Relaxed structures from a DFT study of Sn on Zr's site in ZrO2 (P21/c)

They can include metastable forms, forms that only their symmetry keeps from distorting, and reference structures, such as a clean host or a free molecule. Many lattices were held, and may come from another functional. Learned potentials proposed many of the starting structures, and made any amorphous part.

A supercell with the defect (96 O, 1 Sn and 47 Zr atoms, charge +1, net moment 1 μB), relaxed in HSE06:
144
Lattice="-4.2917 -10.4497 -5.2508 4.2917 -10.4497 5.2508 -11.1685 5.2249 5.2802" pbc="T T T"
Zr -3.387 -10.228 -3.725
O -4.95 -9.11 -2.745
O -4.498 -11.794 -2.495
O -4.499 -6.569 -2.503
O -2.614 -14.773 -1.846
O -7.774 -9.546 -1.82
O -2.617 -9.545 -1.839
O -2.615 -4.331 -1.837
Zr -6.057 -10.67 -1.514
Zr -6.065 -5.456 -1.535
Zr -3.814 -13.288 -1.097
Zr -3.817 -8.061 -1.096
Zr -8.953 -8.046 -1.077
O -2.108 -17.383 -0.786
O -7.261 -12.156 -0.772
O -2.112 -12.157 -0.777
O -12.413 -6.938 -0.759
O -7.258 -6.929 -0.772
O -2.11 -6.935 -0.78
O -0.225 -19.63 -0.128
O -5.381 -14.408 -0.114
O -0.229 -14.408 -0.126
O -10.521 -9.166 -0.085
O -5.38 -9.176 -0.112
O -0.224 -9.179 -0.122
O -5.387 -3.965 -0.129
O -0.221 -3.959 -0.126
O -10.517 -3.948 -0.106
O -4.93 -11.72 0.134
O -4.92 -6.493 0.131
O -10.085 -6.489 0.15
O -3.046 -13.971 0.788
O -8.195 -8.726 0.814
O -3.039 -8.749 0.788
O -13.353 -3.517 0.81
O -8.209 -3.505 0.815
O -3.04 -3.526 0.782
Sn -6.444 -2.527 1.021
Zr -1.341 -18.069 1.101
Zr -6.494 -12.839 1.113
Zr -1.344 -12.842 1.109
Zr -11.651 -7.605 1.137
Zr -6.484 -7.609 1.118
Zr -1.333 -7.624 1.107
Zr -11.657 -2.394 1.122
Zr -1.334 -2.392 1.109
Zr 0.907 -15.456 1.516
Zr -4.248 -15.45 1.535
Zr -4.244 -10.226 1.533
Zr 0.906 -10.215 1.525
Zr -4.214 -5.018 1.535
Zr 0.908 -5.006 1.524
Zr -9.391 -10.215 1.565
Zr -9.401 -5.007 1.557
Zr -4.246 0.209 1.551
O -2.546 -16.579 1.847
O -2.55 -11.37 1.869
O -7.688 -11.344 1.86
O -12.849 -6.127 1.872
O -7.685 -6.116 1.855
O -2.533 -6.138 1.857
O -7.732 -1.01 1.875
O -2.541 -0.91 1.853
O -5.816 -14.337 2.514
O -0.648 -14.33 2.501
O -10.962 -9.098 2.533
O -5.806 -9.102 2.523
O -0.658 -9.108 2.509
O -10.965 -3.872 2.529
O -0.662 -3.886 2.507
O -5.796 -3.839 2.479
O -5.832 1.332 2.524
O -5.359 -17.022 2.768
O -10.514 -11.791 2.777
O -5.359 -11.793 2.767
O -0.205 -11.782 2.775
O -10.515 -6.558 2.782
O -5.358 -6.559 2.767
O -0.204 -6.569 2.76
O -10.501 -1.326 2.766
O -5.378 -1.298 2.799
O -8.63 -14.779 3.43
O -3.472 -14.749 3.423
O -8.632 -9.543 3.447
O -3.47 -9.537 3.409
O 1.682 -9.539 3.409
O -8.635 -4.329 3.438
O -3.494 -4.335 3.43
O -8.629 0.894 3.397
Zr -6.926 -15.901 3.745
Zr -6.932 -10.672 3.741
Zr -1.774 -10.663 3.737
Zr -1.77 -5.452 3.745
Zr -6.931 -5.446 3.745
Zr -12.077 -10.673 3.751
Zr -12.086 -5.445 3.763
Zr -12.087 -0.23 3.767
Zr -6.877 -0.176 3.809
Zr 0.503 -13.283 4.139
Zr -9.83 -13.284 4.17
Zr -4.701 -13.28 4.156
Zr -9.842 -8.054 4.182
Zr -4.676 -8.062 4.161
Zr 0.483 -8.062 4.162
Zr -9.834 -2.835 4.165
Zr -4.672 -2.813 4.159
Zr -9.82 2.389 4.18
O -8.106 -1.704 4.408
O -8.122 -12.167 4.479
O 2.185 -12.154 4.466
O -2.993 -12.126 4.538
O -8.129 -6.921 4.488
O -2.978 -6.946 4.492
O -1.076 -9.204 5.143
O -6.235 -3.948 5.127
O -6.258 -9.16 5.154
O -0.655 -11.768 5.427
O -10.942 -11.722 5.402
O -5.809 -11.697 5.393
O -10.95 -6.494 5.416
O -5.788 -6.496 5.397
O -0.647 -6.502 5.392
O -10.942 -1.276 5.402
O -5.795 -1.255 5.414
O -10.943 3.951 5.407
O -3.879 -8.835 6.04
O -9.059 -3.497 6.049
O -9.071 -8.727 6.07
O 1.245 -8.742 6.05
O -3.91 -3.508 6.054
O -9.053 1.703 6.055
Zr -7.376 -7.584 6.374
Zr -2.2 -7.623 6.37
Zr -7.347 -2.396 6.373
Zr -5.221 -10.178 6.784
Zr -5.1 -5 6.789
O -8.545 -11.347 7.115
O -3.409 -6.153 7.111
O -8.559 -6.108 7.116
O -8.543 -0.899 7.092
O -6.696 -9.091 7.774
O -6.668 -3.877 7.763
O -6.227 -6.565 8.027
Zr -7.78 -5.441 9.008
